Relaxed surfaces of Hg2BaCdS4 (I222)

Miller indices refer to the conventional cell with roughly a = 6.8 Å, b = 7.7 Å, c = 8.0 Å. A slab's termination, or an adsorbate's site, needn't be the most stable one. Unless it was free, the lattice is the bulk crystal's, which may come from another functional.

A (010) slab (3 Ba, 3 Cd, 6 Hg and 12 S atoms), relaxed in r2SCAN+rVV10:
24
Lattice="6.8246 0 0 0 8.0011 0 0 0 26.3476" pbc="T T F"
S 1.393 2.273 7.834
S 5.432 5.728 7.834
Cd 0 4.001 9.095
Hg 3.269 2.407 9.208
Hg 3.556 5.594 9.208
Ba 0 0 9.532
S 5.187 2.583 10.578
S 1.638 5.419 10.578
S 1.884 1.508 11.789
S 4.941 6.493 11.789
Cd 3.412 0 13.174
Hg 0 1.602 13.174
Ba 3.412 4.001 13.174
Hg 0 6.4 13.174
S 4.941 1.508 14.559
S 1.884 6.493 14.559
S 1.638 2.583 15.77
S 5.187 5.419 15.77
Ba 0 0 16.816
Hg 3.556 2.407 17.139
Hg 3.269 5.594 17.139
Cd 0 4.001 17.253
S 5.432 2.273 18.513
S 1.393 5.728 18.513

A (001) slab (3 Ba, 3 Cd, 6 Hg and 12 S atoms), relaxed in r2SCAN+rVV10:
24
Lattice="6.8246 0 0 0 7.6895 0 0 0 26.9074" pbc="T T F"
Hg 0 3.845 7.834
S 1.741 2.293 7.994
S 5.084 5.397 7.994
Cd 3.412 3.845 9.193
Ba 0 0 9.587
S 4.932 2.421 10.79
S 1.893 5.269 10.79
Hg 0 3.845 10.908
Hg 3.412 0 11.908
S 1.55 1.448 12.037
S 5.275 6.241 12.037
Cd 0 0 13.454
Ba 3.412 3.845 13.454
S 5.275 1.448 14.871
S 1.55 6.241 14.871
Hg 3.412 0 15
Hg 0 3.845 15.999
S 1.893 2.421 16.118
S 4.932 5.269 16.118
Ba 0 0 17.321
Cd 3.412 3.845 17.714
S 5.084 2.293 18.914
S 1.741 5.397 18.914
Hg 0 3.845 19.073

A (010) slab (5 Ba, 5 Cd, 10 Hg and 20 S atoms), relaxed in r2SCAN+rVV10 with the first 12 atoms held:
40
Lattice="6.8246 0 0 0 8.0011 0 0 0 34.0371" pbc="T T F"
S 4.952 1.465 14.603
S 1.873 6.536 14.603
S 1.539 2.536 15.59
S 5.285 5.465 15.59
Ba 0 0 17.019
Hg 3.412 2.447 17.019
Cd 0 4.001 17.019
Hg 3.412 5.554 17.019
S 5.285 2.536 18.448
S 1.539 5.465 18.448
S 1.873 1.465 19.434
S 4.952 6.536 19.434
S 1.391 2.28 7.833
S 5.433 5.721 7.833
Cd 0 4.001 9.1
Hg 3.265 2.409 9.21
Hg 3.559 5.592 9.21
Ba 0 0 9.528
S 5.185 2.582 10.58
S 1.64 5.419 10.58
S 1.875 1.49 11.78
S 4.949 6.511 11.78
Ba 3.412 4.001 13.133
Cd 3.412 0 13.181
Hg 6.814 1.571 13.177
Hg 0.01 6.43 13.177
Cd 3.412 0 20.856
Hg 0.01 1.571 20.86
Ba 3.412 4.001 20.904
Hg 6.814 6.43 20.86
S 4.949 1.49 22.257
S 1.875 6.511 22.257
S 1.64 2.582 23.458
S 5.185 5.419 23.458
Ba 0 0 24.509
Hg 3.559 2.409 24.827
Hg 3.265 5.592 24.827
Cd 0 4.001 24.937
S 5.433 2.28 26.205
S 1.391 5.721 26.205
